Relaxed structures: V2Se3

One point defect at a time was put into a sheet of V2Se3: Se vacancy (site 1 of 3); Se vacancy (site 3 of 3). The perfect cell has 30 atoms. Its lattice was held, and the atoms relaxed.

A sheet of V2Se3, relaxed in r2SCAN:
30
Lattice="1.6246 -9.5015 0 8.4232 6.3299 0 0 0 17.4284" pbc="T T F"
Se 3.781 -5.873 6.494
Se 3.24 -2.706 6.494
Se 2.698 0.461 6.494
Se 9.537 -1.629 7.22
Se 8.995 1.538 7.22
Se 8.454 4.705 7.22
Se 6.788 -3.729 7.533
Se 6.246 -0.562 7.533
Se 5.705 2.605 7.533
V 4.434 -4.132 8.059
V 3.892 -0.964 8.059
V 3.351 2.203 8.059
V 2.356 -6.117 8.503
V 1.814 -2.95 8.503
V 1.273 0.218 8.503
V 8.775 -3.389 8.926
V 8.234 -0.222 8.926
V 7.692 2.945 8.926
V 6.697 -5.374 9.369
V 6.156 -2.207 9.369
V 5.614 0.96 9.369
Se 4.343 -5.777 9.895
Se 3.801 -2.61 9.895
Se 3.26 0.557 9.895
Se 1.594 -7.877 10.208
Se 1.053 -4.71 10.208
Se 0.511 -1.543 10.208
Se 7.35 -3.633 10.934
Se 6.808 -0.466 10.934
Se 6.267 2.701 10.934

A sheet of V2Se3, relaxed in PBEsol:
30
Lattice="1.5942 -9.324 0 8.3732 6.23 0 0 0 17.4284" pbc="T T F"
Se 3.735 -5.759 6.519
Se 3.204 -2.651 6.519
Se 2.672 0.457 6.519
Se 9.484 -1.577 7.228
Se 8.953 1.531 7.228
Se 8.421 4.639 7.228
Se 6.746 -3.645 7.505
Se 6.215 -0.537 7.505
Se 5.683 2.571 7.505
V 4.412 -4.044 8.093
V 3.881 -0.936 8.093
V 3.349 2.172 8.093
V 2.336 -5.998 8.52
V 1.805 -2.89 8.52
V 1.273 0.218 8.52
V 8.694 -3.312 8.909
V 8.163 -0.204 8.909
V 7.631 2.904 8.909
V 6.618 -5.266 9.336
V 6.087 -2.158 9.336
V 5.555 0.95 9.336
Se 4.284 -5.665 9.924
Se 3.753 -2.557 9.924
Se 3.221 0.551 9.924
Se 1.546 -7.733 10.2
Se 1.015 -4.625 10.2
Se 0.483 -1.517 10.2
Se 7.295 -3.551 10.909
Se 6.764 -0.443 10.909
Se 6.232 2.665 10.909

A neutral Se vacancy (site 1 of 3) in a sheet of V2Se3, 30-atom cell, relaxed in r2SCAN:
29
Lattice="1.6246 -9.5015 0 8.4232 6.3299 0 0 0 17.4284" pbc="T T F"
Se 3.835 -5.874 6.522
Se 3.29 -2.687 6.522
Se 2.641 0.451 6.496
Se 9.557 -1.621 7.218
Se 9.025 1.543 7.229
Se 8.476 4.704 7.218
Se 6.753 -3.735 7.53
Se 6.269 -0.582 7.489
Se 5.72 2.632 7.489
V 3.896 -0.88 8.039
V 3.382 2.124 8.039
V 4.418 -4.134 8.126
V 2.36 -6.132 8.516
V 1.813 -2.934 8.516
V 1.261 0.216 8.547
V 8.744 -3.395 8.901
V 8.241 -0.207 8.928
V 7.704 2.933 8.928
V 5.57 0.952 9.265
V 6.686 -5.386 9.365
V 6.142 -2.2 9.365
Se 4.379 -5.926 9.926
Se 3.786 -2.457 9.926
Se 1.602 -7.901 10.212
Se 1.067 -4.707 10.222
Se 0.511 -1.517 10.212
Se 7.351 -3.633 10.916
Se 6.76 -0.439 10.904
Se 6.23 2.66 10.904

A neutral Se vacancy (site 1 of 3) in a sheet of V2Se3, 30-atom cell, relaxed in PBEsol:
29
Lattice="1.5942 -9.324 0 8.3732 6.23 0 0 0 17.4284" pbc="T T F"
Se 3.786 -5.752 6.54
Se 3.254 -2.641 6.54
Se 2.612 0.447 6.511
Se 9.515 -1.569 7.23
Se 8.969 1.533 7.242
Se 8.453 4.641 7.23
Se 6.717 -3.65 7.503
Se 6.231 -0.558 7.47
Se 5.692 2.596 7.47
V 3.88 -0.867 8.055
V 3.372 2.107 8.055
V 4.401 -4.046 8.157
V 2.346 -6.008 8.532
V 1.811 -2.878 8.532
V 1.273 0.218 8.567
V 8.678 -3.315 8.888
V 8.166 -0.196 8.918
V 7.637 2.898 8.918
V 6.607 -5.274 9.335
V 6.074 -2.155 9.335
V 5.503 0.941 9.251
Se 4.324 -5.818 9.95
Se 3.739 -2.4 9.95
Se 1.545 -7.75 10.208
Se 1.024 -4.623 10.213
Se 0.477 -1.501 10.208
Se 7.301 -3.55 10.892
Se 6.71 -0.417 10.888
Se 6.19 2.623 10.888

A neutral Se vacancy (site 3 of 3) in a sheet of V2Se3, 30-atom cell, relaxed in r2SCAN:
29
Lattice="1.6246 -9.5015 0 8.4232 6.3299 0 0 0 17.4284" pbc="T T F"
Se 3.771 -5.87 6.544
Se 3.231 -2.711 6.544
Se 2.791 0.477 6.572
Se 9.567 -1.639 7.186
Se 8.479 4.724 7.186
Se 6.73 -3.739 7.522
Se 6.265 -0.527 7.458
Se 5.734 2.579 7.458
V 4.379 -4.141 8.155
V 3.894 -0.961 8.201
V 3.354 2.201 8.201
V 2.556 -6.426 8.55
V 1.901 -2.591 8.55
V 1.297 0.222 8.557
V 8.764 -3.391 8.945
V 8.16 -0.569 8.945
V 7.507 3.247 8.945
Se 0.886 -4.738 9.183
V 6.715 -5.387 9.327
V 6.168 -2.189 9.327
V 5.667 0.969 9.322
Se 4.329 -5.743 10.035
Se 3.8 -2.647 10.035
Se 3.317 0.567 10.016
Se 1.579 -7.928 10.305
Se 0.48 -1.499 10.305
Se 7.273 -3.646 10.943
Se 6.825 -0.447 10.959
Se 6.289 2.689 10.959

A neutral Se vacancy (site 3 of 3) in a sheet of V2Se3, 30-atom cell, relaxed in PBEsol:
29
Lattice="1.5942 -9.324 0 8.3732 6.23 0 0 0 17.4284" pbc="T T F"
Se 3.73 -5.759 6.571
Se 3.198 -2.653 6.571
Se 2.746 0.469 6.581
Se 9.509 -1.578 7.185
Se 8.444 4.648 7.185
Se 6.219 -0.518 7.435
Se 5.693 2.555 7.435
Se 6.696 -3.653 7.477
V 4.367 -4.052 8.189
V 3.879 -0.929 8.216
V 3.35 2.165 8.216
V 2.495 -6.268 8.57
V 1.865 -2.583 8.57
V 1.306 0.223 8.563
V 8.666 -3.317 8.914
V 8.116 -0.485 8.912
V 7.494 3.154 8.912
V 6.634 -5.268 9.293
V 6.101 -2.151 9.293
V 5.6 0.958 9.279
Se 0.902 -4.644 9.404
Se 3.267 0.559 10.037
Se 4.286 -5.638 10.052
Se 3.763 -2.583 10.052
Se 1.528 -7.792 10.284
Se 0.446 -1.467 10.284
Se 7.238 -3.561 10.919
Se 6.778 -0.429 10.918
Se 6.25 2.657 10.918
